Relaxed surfaces of Y2Zr2N3 (R-3m)

Miller indices refer to the conventional cell with roughly a = 3.4 Å, c = 32.2 Å. A slab's termination, or an adsorbate's site, needn't be the most stable one. Unless it was free, the lattice is the bulk crystal's, which may come from another functional.

A (01-18) slab with Y4 beyond the crystal's formula (N12Y12Zr8, net moment 4.2 μB), relaxed in r2SCAN:
32
Lattice="3.363 0 0 0 13.451 0 0 0 27.2232" pbc="T T F"
Y 0 3.814 7.555
N 1.682 5.384 7.672
Y 0 7.071 7.898
N 0 3.353 9.831
Y 1.682 1.758 9.946
Y 1.682 5.176 10.099
N 0 6.89 10.202
Zr 1.682 11.494 10.277
Zr 1.682 8.36 10.424
N 1.682 1.675 12.301
Y 0 3.397 12.405
N 1.682 11.713 12.428
Y 0 13.43 12.434
N 1.682 5.115 12.504
Zr 0 6.661 12.471
Zr 0 10.19 12.475
Zr 1.682 4.938 14.748
N 0 10.013 14.719
Y 1.682 1.698 14.789
N 0 3.415 14.795
Zr 1.682 8.467 14.752
Y 1.682 11.731 14.818
N 0 0.002 14.922
Zr 0 6.768 16.799
Zr 0 3.634 16.946
N 1.682 8.239 17.021
Y 0 9.952 17.124
Y 0 13.37 17.278
N 1.682 11.775 17.392
Y 1.682 8.057 19.325
N 0 9.744 19.551
Y 1.682 11.314 19.669

A (01-18) slab with NY2Zr2 beyond the crystal's formula (N13Y10Zr10, net moment 1.7 μB), relaxed in r2SCAN:
33
Lattice="3.363 0 0 0 13.451 0 0 0 25.0266" pbc="T T F"
Y 1.682 8.054 7.676
Y 1.682 12.014 7.724
N 0 0.159 7.804
N 0 6.389 7.783
Zr 1.682 4.845 8.009
Zr 1.682 1.63 8.086
N 1.682 8.371 9.925
Y 0 10.126 10.081
N 1.682 11.843 10.094
Zr 0 13.416 10.123
Zr 0 3.341 10.228
N 1.682 4.946 10.163
Y 0 6.667 10.177
Zr 1.682 11.773 12.393
Y 1.682 4.986 12.539
N 0 6.724 12.513
Y 1.682 8.463 12.487
N 0 10.226 12.468
Zr 1.682 1.676 12.634
N 0 3.223 12.559
Y 0 6.782 14.85
Zr 0 10.107 14.798
Zr 0 0.033 14.904
N 1.682 1.605 14.933
Y 0 3.323 14.946
N 1.682 8.503 14.864
N 1.682 5.078 15.102
Zr 1.682 11.819 16.94
Zr 1.682 8.603 17.018
N 0 7.059 17.244
N 0 13.29 17.222
Y 1.682 1.434 17.302
Y 1.682 5.395 17.35

A (01-18) slab with N2Y4 beyond the crystal's formula (N14Y12Zr8, net moment 0.6 μB), relaxed in r2SCAN:
34
Lattice="3.363 0 0 0 13.451 0 0 0 27.2232" pbc="T T F"
Y 0 3.743 7.582
N 1.682 5.334 7.667
Y 0 7.012 7.871
N 0 3.298 9.814
Y 1.682 1.582 9.958
Y 1.682 5.142 10.089
N 0 13.099 10.08
N 0 6.884 10.156
Zr 1.682 11.711 10.239
Zr 1.682 8.391 10.375
N 1.682 1.673 12.287
Y 0 3.377 12.367
Zr 0 6.685 12.442
N 1.682 11.73 12.423
N 1.682 5.111 12.485
Zr 0 10.143 12.524
Y 0 13.423 12.454
Zr 1.682 4.986 14.699
N 0 10.017 14.738
Y 1.682 1.705 14.769
N 0 3.398 14.8
Zr 1.682 8.443 14.781
N 0 0.004 14.936
Y 1.682 11.751 14.857
Zr 0 6.737 16.848
Zr 0 3.418 16.985
N 1.682 2.03 17.143
N 1.682 8.244 17.067
Y 0 9.987 17.134
Y 0 0.095 17.265
N 1.682 11.83 17.409
Y 1.682 8.116 19.352
N 0 9.794 19.557
Y 1.682 11.385 19.642

A (01-18) slab with N2Y4Zr4 beyond the crystal's formula (N11Y10Zr10, net moment 2.2 μB), relaxed in r2SCAN:
31
Lattice="3.363 0 0 0 13.451 0 0 0 24.8452" pbc="T T F"
Y 0 3.237 7.629
Y 0 6.984 7.691
N 1.682 8.571 7.772
Zr 0 13.104 7.975
Zr 0 10.012 8.071
N 0 3.347 9.824
Y 1.682 5.102 10.021
Y 1.682 1.626 10.074
N 0 6.806 10.077
Zr 1.682 8.372 10.106
N 0 13.363 10.069
Zr 1.682 11.777 10.152
Zr 0 6.686 12.343
N 1.682 1.679 12.423
Y 0 3.407 12.404
N 1.682 5.154 12.383
Y 0 13.403 12.441
Zr 0 10.123 12.502
N 1.682 11.656 12.462
Zr 1.682 5.033 14.693
Zr 1.682 8.437 14.739
Y 1.682 1.733 14.771
N 0 3.447 14.776
N 0 10.003 14.768
Y 1.682 11.708 14.824
N 0 0.012 15.022
Zr 0 6.797 16.774
Zr 0 3.706 16.87
N 1.682 8.239 17.073
Y 0 0.122 17.216
Y 0 9.826 17.154
